Relaxed surfaces of IrO2 (P42/mnm)

Miller indices refer to the conventional cell with roughly a = 4.5 Å, c = 3.2 Å. A slab's termination, or an adsorbate's site, needn't be the most stable one. Unless it was free, the lattice is the bulk crystal's, which may come from another functional.

A (110) slab with O added as an adsorbate (Ir12O25), relaxed in r2SCAN with the first 22 atoms held:
37
Lattice="6.3239 0 0 0 6.3457 0 0 0 23.094" pbc="T T F"
O 0 0 5.932
O 3.162 0 5.932
Ir 1.581 0 7.094
Ir 4.743 0 7.094
O 1.581 1.961 7.071
O 4.743 1.961 7.071
O 1.581 4.385 7.071
O 4.743 4.385 7.071
Ir 0 3.173 7.169
Ir 3.162 3.173 7.169
O 0 0 8.333
O 3.162 0 8.333
O 0 3.173 9.079
O 3.162 3.173 9.079
Ir 0 0 10.297
Ir 3.162 0 10.297
O 1.581 1.214 10.297
O 4.743 1.214 10.297
Ir 1.581 3.173 10.297
Ir 4.743 3.173 10.297
O 1.581 5.131 10.297
O 4.743 5.131 10.297
O 0 3.174 11.544
O 3.162 3.175 11.504
O 0 6.345 12.247
O 3.162 6.345 12.253
Ir 3.162 3.172 13.408
O 1.576 1.963 13.462
O 4.748 1.963 13.462
O 1.575 4.381 13.464
O 4.749 4.381 13.463
Ir 1.578 6.345 13.478
Ir 4.746 6.345 13.478
Ir 0 3.172 13.573
O 0 0 14.629
O 3.162 6.344 14.636
O 0 3.166 15.319

A (110) slab with Cl added as an adsorbate (ClIr12O24), relaxed in r2SCAN with the first 22 atoms held:
37
Lattice="6.3239 0 0 0 6.3457 0 0 0 23.094" pbc="T T F"
O 0 0 5.932
O 3.162 0 5.932
Ir 1.581 0 7.094
Ir 4.743 0 7.094
O 1.581 1.961 7.071
O 4.743 1.961 7.071
O 1.581 4.385 7.071
O 4.743 4.385 7.071
Ir 0 3.173 7.169
Ir 3.162 3.173 7.169
O 0 0 8.333
O 3.162 0 8.333
O 0 3.173 9.079
O 3.162 3.173 9.079
Ir 0 0 10.297
Ir 3.162 0 10.297
O 1.581 1.214 10.297
O 4.743 1.214 10.297
Ir 1.581 3.173 10.297
Ir 4.743 3.173 10.297
O 1.581 5.131 10.297
O 4.743 5.131 10.297
O 0 3.172 11.516
O 3.162 3.175 11.509
O 0 0 12.257
O 3.162 0 12.26
Ir 3.162 3.172 13.417
O 1.588 1.955 13.478
O 4.736 1.955 13.478
Ir 0 3.172 13.517
O 1.588 4.389 13.478
O 4.736 4.389 13.478
Ir 1.581 6.345 13.494
Ir 4.743 6.345 13.494
O 0 0 14.639
O 3.162 6.345 14.652
Cl 0 3.172 15.774
